Relaxed structures from a DFT study of these cases:
- tricarbonyl(cycloheptatriene)molybdenum adsorbed on bare Ru(0001)
- the reaction Mo(cht)(CO)3 → Mo(cht)(CO)2* + CO* (Mo(cht)(CO)3 = tricarbonyl(cycloheptatriene)molybdenum) on bare Ru(0001)
- the reaction Mo(cht)(CO)3 → C10H7MoO3* + H* (by C-H scission; Mo(cht)(CO)3 = tricarbonyl(cycloheptatriene)molybdenum) on bare Ru(0001)

They can include metastable forms and reference structures, such as a clean host or a free molecule. Learned potentials proposed many of the starting structures, and made any amorphous part.

A slab (C10H8MoO3Ru64), relaxed in r2SCAN+rVV10 with the first 32 atoms held:
86
Lattice="10.788 0 0 -5.394 9.3427 0 0 0 27.5" pbc="T T F"
Ru 0 1.557 6
Ru 2.697 1.557 6
Ru 5.394 1.557 6
Ru 8.091 1.557 6
Ru -1.348 3.893 6
Ru 1.348 3.893 6
Ru 4.045 3.893 6
Ru 6.743 3.893 6
Ru -2.697 6.228 6
Ru 0 6.228 6
Ru 2.697 6.228 6
Ru 5.394 6.228 6
Ru -4.045 8.564 6
Ru -1.348 8.564 6
Ru 1.348 8.564 6
Ru 4.045 8.564 6
Ru 1.348 0.779 8.126
Ru 4.045 0.779 8.126
Ru 6.743 0.779 8.126
Ru 9.44 0.779 8.126
Ru 0 3.114 8.126
Ru 2.697 3.114 8.126
Ru 5.394 3.114 8.126
Ru 8.091 3.114 8.126
Ru -1.348 5.45 8.126
Ru 1.348 5.45 8.126
Ru 4.045 5.45 8.126
Ru 6.743 5.45 8.126
Ru -2.697 7.786 8.126
Ru 0 7.786 8.126
Ru 2.697 7.786 8.126
Ru 5.394 7.786 8.126
Ru 2.703 1.549 10.247
Ru 0.006 1.558 10.243
Ru -1.349 3.902 10.241
Ru 1.334 3.905 10.213
Ru 4.063 3.912 10.212
Ru 0.017 6.218 10.247
Ru 5.4 1.559 10.251
Ru 8.087 1.555 10.255
Ru 6.743 3.887 10.258
Ru -2.705 6.237 10.26
Ru 2.673 6.207 10.259
Ru 5.399 6.231 10.254
Ru -4.044 8.575 10.262
Ru -1.356 8.57 10.263
Ru 1.344 8.565 10.253
Ru 4.045 8.571 10.27
Ru 4.049 0.738 12.294
Ru 6.741 0.779 12.287
Ru 9.413 0.772 12.329
Ru -0.011 3.136 12.321
Ru 2.751 3.11 12.277
Ru 5.421 3.113 12.33
Ru 8.079 3.119 12.278
Ru -1.38 5.437 12.308
Ru 4.083 5.484 12.274
Ru 6.739 5.461 12.291
Ru 5.405 7.75 12.29
Ru -2.737 7.805 12.301
Ru -0.021 7.787 12.325
Ru 2.723 7.772 12.299
Ru 1.386 0.792 12.434
Ru 1.331 5.464 12.551
C 0.058 1.673 13.903
C 3.535 2.877 14.143
C 0.399 6.446 14.26
H 0.096 7.549 14.253
O 9.873 1.053 14.403
H -1.567 5.494 14.37
H 2.394 7.273 14.422
O 4.697 2.902 14.507
C 1.811 6.327 14.497
Mo 1.516 3.048 14.596
C -0.647 5.643 14.998
H 3.577 5.424 15.223
C 2.492 5.337 15.29
C -0.302 4.295 15.583
H -1.19 3.677 15.702
C 1.874 1.507 15.783
H -1.051 6.273 15.809
C 2.054 4.483 16.324
O 2.091 0.608 16.467
C 0.716 4.031 16.511
H 2.816 4.111 16.999
H 0.538 3.328 17.317

A slab (C10H8MoO3Ru64), relaxed in r2SCAN+rVV10 with the first 32 atoms held:
86
Lattice="10.788 0 0 -5.394 9.3427 0 0 0 27.5" pbc="T T F"
Ru 0 1.557 6
Ru 2.697 1.557 6
Ru 5.394 1.557 6
Ru 8.091 1.557 6
Ru -1.348 3.893 6
Ru 1.348 3.893 6
Ru 4.045 3.893 6
Ru 6.743 3.893 6
Ru -2.697 6.228 6
Ru 0 6.228 6
Ru 2.697 6.228 6
Ru 5.394 6.228 6
Ru -4.045 8.564 6
Ru -1.348 8.564 6
Ru 1.348 8.564 6
Ru 4.045 8.564 6
Ru 1.348 0.779 8.126
Ru 4.045 0.779 8.126
Ru 6.743 0.779 8.126
Ru 9.44 0.779 8.126
Ru 0 3.114 8.126
Ru 2.697 3.114 8.126
Ru 5.394 3.114 8.126
Ru 8.091 3.114 8.126
Ru -1.348 5.45 8.126
Ru 1.348 5.45 8.126
Ru 4.045 5.45 8.126
Ru 6.743 5.45 8.126
Ru -2.697 7.786 8.126
Ru 0 7.786 8.126
Ru 2.697 7.786 8.126
Ru 5.394 7.786 8.126
Ru 5.384 1.555 10.244
Ru 4.036 3.877 10.247
Ru -2.7 6.222 10.23
Ru -0.009 6.228 10.25
Ru 2.69 6.228 10.243
Ru 5.385 6.228 10.248
Ru -4.059 8.574 10.221
Ru -1.344 8.566 10.238
Ru 1.349 8.587 10.219
Ru 4.043 8.562 10.244
Ru 2.715 1.536 10.268
Ru -0.005 1.565 10.253
Ru 8.09 1.56 10.271
Ru -1.344 3.9 10.264
Ru 1.335 3.891 10.253
Ru 6.739 3.89 10.252
Ru 1.327 0.796 12.336
Ru 6.793 0.755 12.346
Ru 9.423 0.762 12.294
Ru -0.015 3.132 12.299
Ru 8.119 3.091 12.29
Ru 2.674 3.155 12.3
Ru 5.363 3.152 12.343
Ru 1.361 5.434 12.298
Ru 4.021 5.447 12.285
Ru 6.698 5.409 12.307
Ru 0.088 7.729 12.318
Ru -2.74 7.774 12.337
Ru 2.679 7.793 12.284
Ru 5.359 7.787 12.275
Ru -1.321 5.451 12.419
Ru 4.057 0.69 12.583
C 5.355 1.659 13.778
C -2.651 6.203 13.885
C -2.675 9.334 14.037
O 7.187 5.536 14.376
O 1.725 0.588 14.485
Mo -1.355 7.738 14.502
O 5.698 1.892 14.903
H 1.436 6.566 15.104
H -0.268 4.947 15.32
C 0.542 6.856 15.651
H 1.303 8.851 15.723
C -0.457 5.901 15.802
C 0.443 8.235 15.959
C -0.699 8.928 16.428
H 4.807 0.66 16.466
H -3.524 6.981 16.566
C -2.452 7.137 16.575
H -2.183 5.036 16.67
C -2.008 8.443 16.68
C -1.579 5.932 16.808
H -2.765 9.217 16.76
H -1.194 5.916 17.836

A slab (C10H8MoO3Ru64), relaxed in r2SCAN+rVV10 with the first 32 atoms held:
86
Lattice="10.788 0 0 -5.394 9.3427 0 0 0 27.5" pbc="T T F"
Ru 0 1.557 6
Ru 2.697 1.557 6
Ru 5.394 1.557 6
Ru 8.091 1.557 6
Ru -1.348 3.893 6
Ru 1.348 3.893 6
Ru 4.045 3.893 6
Ru 6.743 3.893 6
Ru -2.697 6.228 6
Ru 0 6.228 6
Ru 2.697 6.228 6
Ru 5.394 6.228 6
Ru -4.045 8.564 6
Ru -1.348 8.564 6
Ru 1.348 8.564 6
Ru 4.045 8.564 6
Ru 1.348 0.779 8.126
Ru 4.045 0.779 8.126
Ru 6.743 0.779 8.126
Ru 9.44 0.779 8.126
Ru 0 3.114 8.126
Ru 2.697 3.114 8.126
Ru 5.394 3.114 8.126
Ru 8.091 3.114 8.126
Ru -1.348 5.45 8.126
Ru 1.348 5.45 8.126
Ru 4.045 5.45 8.126
Ru 6.743 5.45 8.126
Ru -2.697 7.786 8.126
Ru 0 7.786 8.126
Ru 2.697 7.786 8.126
Ru 5.394 7.786 8.126
Ru 5.397 1.566 10.243
Ru 8.085 1.564 10.246
Ru -1.34 3.888 10.25
Ru 4.036 3.889 10.249
Ru -0.009 6.23 10.245
Ru 2.701 6.231 10.245
Ru -4.047 8.575 10.249
Ru -1.354 8.558 10.242
Ru 1.347 8.565 10.22
Ru 4.046 8.56 10.246
Ru 0.023 1.574 10.259
Ru 2.661 1.578 10.267
Ru 1.346 3.864 10.259
Ru 6.741 3.894 10.253
Ru -2.699 6.229 10.253
Ru 5.391 6.231 10.253
Ru 9.378 0.75 12.293
Ru 4.09 0.753 12.277
Ru 6.735 0.785 12.269
Ru 5.418 3.139 12.288
Ru 8.061 3.14 12.29
Ru -1.386 5.463 12.29
Ru 1.343 5.518 12.291
Ru 4.075 5.461 12.289
Ru 6.736 5.454 12.298
Ru -2.706 7.752 12.288
Ru -0.009 7.789 12.269
Ru 2.699 7.785 12.27
Ru 5.4 7.755 12.289
Ru 1.34 0.734 12.504
Ru -0.047 3.141 12.543
Ru 2.73 3.144 12.503
C 2.903 1.425 13.951
C -0.282 1.46 13.958
C 1.302 4.184 13.954
O 3.942 0.825 14.355
O 9.461 0.889 14.38
O 1.275 5.375 14.378
Mo 1.334 2.344 14.845
H 4.091 3.008 16.129
H -3.289 8.962 16.139
H 10.608 0.235 16.339
H 2.439 4.703 16.326
C 1.89 0.603 16.541
C 3.129 2.717 16.535
C 0.563 0.974 16.62
C 2.158 3.695 16.613
C 0.048 2.288 16.826
H -1.033 2.372 16.829
C 0.76 3.504 16.823
H 0.159 4.406 16.824
H 3.951 0.817 17.009
C 3.024 1.36 17.177
H 2.874 1.451 18.259

A slab (C10H8MoO3Ru64), relaxed in r2SCAN+rVV10 with the first 32 atoms held:
86
Lattice="10.788 0 0 -5.394 9.3427 0 0 0 27.5" pbc="T T F"
Ru 0 1.557 6
Ru 2.697 1.557 6
Ru 5.394 1.557 6
Ru 8.091 1.557 6
Ru -1.348 3.893 6
Ru 1.348 3.893 6
Ru 4.045 3.893 6
Ru 6.743 3.893 6
Ru -2.697 6.228 6
Ru 0 6.228 6
Ru 2.697 6.228 6
Ru 5.394 6.228 6
Ru -4.045 8.564 6
Ru -1.348 8.564 6
Ru 1.348 8.564 6
Ru 4.045 8.564 6
Ru 1.348 0.779 8.126
Ru 4.045 0.779 8.126
Ru 6.743 0.779 8.126
Ru 9.44 0.779 8.126
Ru 0 3.114 8.126
Ru 2.697 3.114 8.126
Ru 5.394 3.114 8.126
Ru 8.091 3.114 8.126
Ru -1.348 5.45 8.126
Ru 1.348 5.45 8.126
Ru 4.045 5.45 8.126
Ru 6.743 5.45 8.126
Ru -2.697 7.786 8.126
Ru 0 7.786 8.126
Ru 2.697 7.786 8.126
Ru 5.394 7.786 8.126
Ru 4.04 3.879 10.226
Ru 2.686 6.227 10.212
Ru 5.408 6.256 10.233
Ru -4.063 8.554 10.245
Ru 1.339 8.57 10.23
Ru 4.057 8.562 10.232
Ru -0.005 1.549 10.264
Ru 2.699 1.566 10.259
Ru 5.394 1.553 10.261
Ru 8.084 1.565 10.261
Ru -1.351 3.892 10.251
Ru 1.346 3.903 10.262
Ru 6.74 3.887 10.266
Ru -2.693 6.229 10.252
Ru 0.002 6.222 10.252
Ru -1.362 8.569 10.264
Ru 1.369 0.813 12.316
Ru 4.049 0.786 12.285
Ru 6.738 0.801 12.282
Ru 9.406 0.804 12.329
Ru -0.019 3.141 12.292
Ru 2.674 3.107 12.292
Ru 5.387 3.073 12.333
Ru 8.096 3.132 12.299
Ru -1.352 5.412 12.289
Ru 4.093 5.447 12.299
Ru 6.788 5.437 12.278
Ru -2.716 7.76 12.326
Ru -0.025 7.802 12.315
Ru 2.689 7.757 12.301
Ru 1.372 5.442 12.381
Ru 5.37 7.847 12.656
C 1.491 7.225 14.049
C 4.224 4.597 14.108
H 1.301 0.56 14.28
H 9.706 0.792 14.319
H -2.898 7.83 14.286
C -4.706 8.946 14.306
C -4.024 7.677 14.364
O 4.753 3.573 14.5
O 0.415 7.667 14.457
C 4.666 9.082 14.516
Mo 3.346 6.467 14.556
H 6.835 5.627 14.969
C 6.527 6.593 15.396
C 3.853 8.491 15.572
C 2.151 5.426 15.756
H 2.993 9.08 15.873
C 5.167 6.423 16.035
H -3.547 6.77 16.218
O 1.453 4.82 16.44
C 4.247 7.432 16.409
H 5.17 5.566 16.703
H 3.627 7.254 17.282

A slab (C10H8MoO3Ru64), relaxed in r2SCAN+rVV10 with the first 32 atoms held:
86
Lattice="10.788 0 0 -5.394 9.3427 0 0 0 27.5" pbc="T T F"
Ru 0 1.557 6
Ru 2.697 1.557 6
Ru 5.394 1.557 6
Ru 8.091 1.557 6
Ru -1.348 3.893 6
Ru 1.348 3.893 6
Ru 4.045 3.893 6
Ru 6.743 3.893 6
Ru -2.697 6.228 6
Ru 0 6.228 6
Ru 2.697 6.228 6
Ru 5.394 6.228 6
Ru -4.045 8.564 6
Ru -1.348 8.564 6
Ru 1.348 8.564 6
Ru 4.045 8.564 6
Ru 1.348 0.779 8.126
Ru 4.045 0.779 8.126
Ru 6.743 0.779 8.126
Ru 9.44 0.779 8.126
Ru 0 3.114 8.126
Ru 2.697 3.114 8.126
Ru 5.394 3.114 8.126
Ru 8.091 3.114 8.126
Ru -1.348 5.45 8.126
Ru 1.348 5.45 8.126
Ru 4.045 5.45 8.126
Ru 6.743 5.45 8.126
Ru -2.697 7.786 8.126
Ru 0 7.786 8.126
Ru 2.697 7.786 8.126
Ru 5.394 7.786 8.126
Ru -0.016 1.569 10.225
Ru 2.708 1.562 10.218
Ru -0.002 6.225 10.249
Ru 2.695 6.232 10.244
Ru -1.369 8.569 10.237
Ru 1.352 8.562 10.246
Ru 5.39 1.559 10.254
Ru 8.083 1.557 10.26
Ru -1.351 3.891 10.256
Ru 1.349 3.884 10.262
Ru 4.04 3.892 10.253
Ru 6.739 3.897 10.266
Ru -2.702 6.243 10.263
Ru 5.396 6.225 10.257
Ru -4.035 8.561 10.258
Ru 4.04 8.566 10.259
Ru 6.752 0.796 12.289
Ru 9.401 0.783 12.319
Ru 2.697 3.125 12.307
Ru 5.395 3.109 12.302
Ru 8.069 3.124 12.3
Ru -0.01 3.16 12.291
Ru -1.35 5.407 12.293
Ru 1.355 5.43 12.294
Ru 4.035 5.448 12.296
Ru 6.746 5.437 12.31
Ru 0.051 7.747 12.305
Ru 5.366 7.731 12.296
Ru 2.697 7.768 12.291
Ru 1.343 0.784 12.36
Ru 4.036 0.832 12.39
Ru -2.769 7.765 12.483
C -1.317 8.605 13.733
C 0.442 0.585 14.071
O -0.405 7.986 14.367
O 10.071 0.636 14.467
Mo 2.408 0.294 14.827
H 4.441 2.703 15.163
C -3.531 7.736 15.162
H 2.212 3.424 15.304
O -3.833 6.732 15.648
H 5.312 0.601 15.727
C 3.774 2.051 15.72
C 2.437 2.486 15.806
C 4.333 0.815 16.145
H 0.358 2.185 16.085
C 1.331 1.77 16.326
C -1.694 9.122 16.811
C 1.364 0.511 16.925
H -1.149 8.187 16.859
H 0.399 0.037 17.064
C -2.874 9.309 17.729
H -3.16 8.341 18.137
H 2.771 0.619 18.573

A slab (C10H8MoO3Ru64), relaxed in r2SCAN+rVV10 with the first 32 atoms held:
86
Lattice="10.788 0 0 -5.394 9.3427 0 0 0 27.5" pbc="T T F"
Ru 0 1.557 6
Ru 2.697 1.557 6
Ru 5.394 1.557 6
Ru 8.091 1.557 6
Ru -1.348 3.893 6
Ru 1.348 3.893 6
Ru 4.045 3.893 6
Ru 6.743 3.893 6
Ru -2.697 6.228 6
Ru 0 6.228 6
Ru 2.697 6.228 6
Ru 5.394 6.228 6
Ru -4.045 8.564 6
Ru -1.348 8.564 6
Ru 1.348 8.564 6
Ru 4.045 8.564 6
Ru 1.348 0.779 8.126
Ru 4.045 0.779 8.126
Ru 6.743 0.779 8.126
Ru 9.44 0.779 8.126
Ru 0 3.114 8.126
Ru 2.697 3.114 8.126
Ru 5.394 3.114 8.126
Ru 8.091 3.114 8.126
Ru -1.348 5.45 8.126
Ru 1.348 5.45 8.126
Ru 4.045 5.45 8.126
Ru 6.743 5.45 8.126
Ru -2.697 7.786 8.126
Ru 0 7.786 8.126
Ru 2.697 7.786 8.126
Ru 5.394 7.786 8.126
Ru 0.001 1.556 10.226
Ru 8.074 1.572 10.238
Ru -1.37 3.9 10.238
Ru 1.361 3.901 10.22
Ru 2.7 6.227 10.245
Ru 4.046 8.549 10.221
Ru 2.682 1.547 10.258
Ru 5.392 1.562 10.258
Ru 4.048 3.893 10.271
Ru 6.754 3.886 10.253
Ru -2.702 6.228 10.259
Ru -0.004 6.233 10.257
Ru 5.396 6.227 10.271
Ru -4.044 8.582 10.258
Ru -1.361 8.571 10.252
Ru 1.343 8.566 10.257
Ru 4.04 0.744 12.296
Ru 6.709 0.739 12.294
Ru 9.399 0.77 12.285
Ru 2.705 3.135 12.327
Ru 5.393 3.105 12.317
Ru -0.014 3.152 12.282
Ru -1.331 5.498 12.297
Ru 1.357 5.484 12.273
Ru 4.022 5.463 12.288
Ru 6.75 5.455 12.318
Ru -2.671 7.81 12.296
Ru -0.009 7.792 12.297
Ru 2.671 7.762 12.273
Ru 5.38 7.769 12.327
Ru 1.285 0.818 12.46
Ru 8.09 3.115 12.626
C 1.218 2.639 14.039
C 5.041 9.302 14.045
H 5.752 3.048 14.382
C 6.87 2.992 14.407
C 7.59 4.247 14.399
H 6.975 5.184 14.372
Mo -0.643 1.931 14.526
O 2.283 3.102 14.465
O 5.176 8.148 14.465
H 6.887 0.845 14.624
H -1.334 5.319 14.585
C -1.859 4.413 14.928
C 7.401 1.759 14.958
C 8.308 1.604 16.003
C -1.253 3.714 15.972
C 0.455 1.293 16.083
H 8.384 0.609 16.427
H -0.348 4.153 16.378
C 8.695 2.803 16.842
O 1.144 0.891 16.903
H 7.807 3.325 17.227
H 9.286 2.472 17.695

A slab (C10H8MoO3Ru64), relaxed in r2SCAN+rVV10 with the first 32 atoms held:
86
Lattice="10.788 0 0 -5.394 9.3427 0 0 0 27.5" pbc="T T F"
Ru 0 1.557 6
Ru 2.697 1.557 6
Ru 5.394 1.557 6
Ru 8.091 1.557 6
Ru -1.348 3.893 6
Ru 1.348 3.893 6
Ru 4.045 3.893 6
Ru 6.743 3.893 6
Ru -2.697 6.228 6
Ru 0 6.228 6
Ru 2.697 6.228 6
Ru 5.394 6.228 6
Ru -4.045 8.564 6
Ru -1.348 8.564 6
Ru 1.348 8.564 6
Ru 4.045 8.564 6
Ru 1.348 0.779 8.126
Ru 4.045 0.779 8.126
Ru 6.743 0.779 8.126
Ru 9.44 0.779 8.126
Ru 0 3.114 8.126
Ru 2.697 3.114 8.126
Ru 5.394 3.114 8.126
Ru 8.091 3.114 8.126
Ru -1.348 5.45 8.126
Ru 1.348 5.45 8.126
Ru 4.045 5.45 8.126
Ru 6.743 5.45 8.126
Ru -2.697 7.786 8.126
Ru 0 7.786 8.126
Ru 2.697 7.786 8.126
Ru 5.394 7.786 8.126
Ru 2.706 1.57 10.243
Ru 5.387 1.557 10.249
Ru -1.351 3.894 10.248
Ru 4.046 3.871 10.211
Ru -0.007 6.226 10.249
Ru 2.679 6.224 10.216
Ru 5.409 6.25 10.228
Ru -4.06 8.567 10.24
Ru 1.34 8.568 10.229
Ru 4.056 8.57 10.221
Ru 0.011 1.55 10.268
Ru 8.071 1.564 10.252
Ru 1.35 3.9 10.27
Ru 6.739 3.893 10.265
Ru -2.687 6.232 10.258
Ru -1.36 8.565 10.265
Ru 4.056 0.775 12.288
Ru 6.708 0.818 12.284
Ru 9.41 0.802 12.32
Ru 8.07 3.122 12.297
Ru -0.001 3.154 12.307
Ru -1.347 5.403 12.294
Ru 6.774 5.435 12.282
Ru 4.051 5.47 12.265
Ru 2.693 7.749 12.314
Ru -2.707 7.751 12.328
Ru -0.023 7.802 12.313
Ru 1.34 0.773 12.428
Ru 2.678 3.109 12.391
Ru 5.429 3.085 12.386
Ru 1.356 5.463 12.367
Ru 5.351 7.792 12.565
H 1.356 2.312 13.447
C 4.086 3.957 13.665
C 1.584 7.287 14.05
C -4.681 9.015 14.088
H 9.726 0.892 14.188
H -2.859 7.881 14.23
C -4.001 7.772 14.303
O 0.507 7.753 14.441
C 4.71 9.163 14.352
Mo 3.368 6.421 14.569
O 4.03 4.252 14.875
H 6.821 5.741 14.987
C 6.548 6.73 15.385
C 3.86 8.556 15.381
H 2.982 9.147 15.627
C 1.975 5.746 15.824
C 5.222 6.614 16.092
H -3.496 6.912 16.179
C 4.266 7.602 16.337
O 1.131 5.389 16.514
H 5.23 5.797 16.808
H 3.622 7.478 17.202

A slab (C10H8MoO3Ru64), relaxed in r2SCAN+rVV10 with the first 32 atoms held:
86
Lattice="10.788 0 0 -5.394 9.3427 0 0 0 27.5" pbc="T T F"
Ru 0 1.557 6
Ru 2.697 1.557 6
Ru 5.394 1.557 6
Ru 8.091 1.557 6
Ru -1.348 3.893 6
Ru 1.348 3.893 6
Ru 4.045 3.893 6
Ru 6.743 3.893 6
Ru -2.697 6.228 6
Ru 0 6.228 6
Ru 2.697 6.228 6
Ru 5.394 6.228 6
Ru -4.045 8.564 6
Ru -1.348 8.564 6
Ru 1.348 8.564 6
Ru 4.045 8.564 6
Ru 1.348 0.779 8.126
Ru 4.045 0.779 8.126
Ru 6.743 0.779 8.126
Ru 9.44 0.779 8.126
Ru 0 3.114 8.126
Ru 2.697 3.114 8.126
Ru 5.394 3.114 8.126
Ru 8.091 3.114 8.126
Ru -1.348 5.45 8.126
Ru 1.348 5.45 8.126
Ru 4.045 5.45 8.126
Ru 6.743 5.45 8.126
Ru -2.697 7.786 8.126
Ru 0 7.786 8.126
Ru 2.697 7.786 8.126
Ru 5.394 7.786 8.126
Ru 2.708 1.571 10.237
Ru -1.353 3.89 10.24
Ru 1.347 3.9 10.246
Ru 4.03 3.903 10.235
Ru 2.686 6.227 10.212
Ru 5.392 6.239 10.248
Ru -4.063 8.556 10.241
Ru 1.324 8.574 10.215
Ru 4.055 8.577 10.224
Ru 8.081 1.549 10.265
Ru -0.005 1.561 10.258
Ru 5.399 1.552 10.274
Ru 6.738 3.883 10.261
Ru -2.698 6.222 10.263
Ru 0.007 6.219 10.254
Ru -1.351 8.569 10.269
Ru 1.359 0.823 12.301
Ru 4.027 0.793 12.287
Ru -0.032 3.129 12.278
Ru 2.696 3.093 12.282
Ru 5.392 3.083 12.308
Ru 8.075 3.096 12.305
Ru -1.378 5.436 12.293
Ru 6.766 5.4 12.284
Ru -2.71 7.776 12.321
Ru 2.719 7.774 12.311
Ru 6.731 0.798 12.409
Ru 9.467 0.798 12.361
Ru 4.062 5.451 12.36
Ru -0.087 7.746 12.357
Ru 5.431 7.748 12.425
Ru 1.311 5.399 12.543
C 1.276 8.526 13.647
H 1.435 0.752 14.165
C -4.807 9.297 14.186
C -4.302 7.945 14.307
H -3.165 7.974 14.263
C 3.953 4.952 14.352
C 0.987 5.202 14.363
Mo 2.967 6.767 14.47
C 10.153 0.542 14.674
H -0.659 1.632 14.672
O 1.277 8.112 14.841
O 4.337 3.983 14.932
H 6.46 5.973 15.117
C 6.134 6.978 15.418
O 0.716 5.011 15.487
C 3.819 9.281 15.522
H 8.373 0.569 15.794
C 4.703 6.902 15.88
C 3.846 8.019 16.139
H -4.036 7.237 16.292
H 4.579 6.1 16.607
H 3.081 7.876 16.9
